Computed properties of ZrPd7Pt (Imm2)

This crystal was derived from WPt8 (I4/mmm; itself a constructed crystal) by replacing 87.5% of the Pt by Pd in an ordered pattern, then replacing W by Zr.

Method
We optimised the atoms and lattice with plane-wave r2SCAN in VASP, keeping the symmetry. For comparison we relaxed it with PBEsol (VASP) and the machine-learned potential PET-OMat-S.

Computing times, on virtual CPUs of a shared Intel Xeon server
Method | k-points | One run
r2SCAN (VASP) | 9×9×9 | 4 min on 4 CPUs
PBEsol (VASP) | 9×9×9 | 3.4 min on 2 CPUs
PET-OMat-S | n/a | under 1 s on 1 CPU
One run is the wall time to compute the 9-atom cell from scratch, at fixed geometry with those k-points, plus any analysis of its bands, orbitals and charges, which differs between methods.

The density of states is a broadened average over interpolated bands, and can be 20% or more from the value at the Fermi level itself.

Structure
The crystal is orthorhombic, Imm2 (No. 44), with a = 3.955 Å, b = 8.384 Å, c = 8.408 Å. Its sites are Zr 2a (0, 0, 0.999); Pd 4d (0, 0.333, 0.334), 4d (0, 0.334, 0.666), 4d (0, 0.333, 0.000), 2a (0, 0, 0.332); Pt 2a (0, 0, 0.668).

Properties
Formation energy (eV/atom): r2SCAN gives −0.466, PBEsol gives −0.449, PET-OMat-S gives −0.455
Volume per atom (Å³): r2SCAN gives 15.49, PBEsol gives 15.07, PET-OMat-S gives 15.79
Bulk modulus (GPa): PET-OMat-S gives 170
Density of states at E_F (states/eV per atom): r2SCAN gives 0.86, PBEsol gives 0.92

It has no band gap in r2SCAN, and the states at the Fermi level are mainly Pd d.

Stability
At 0 K, PET-OMat-S finds no imaginary vibration in a supercell of 72 atoms.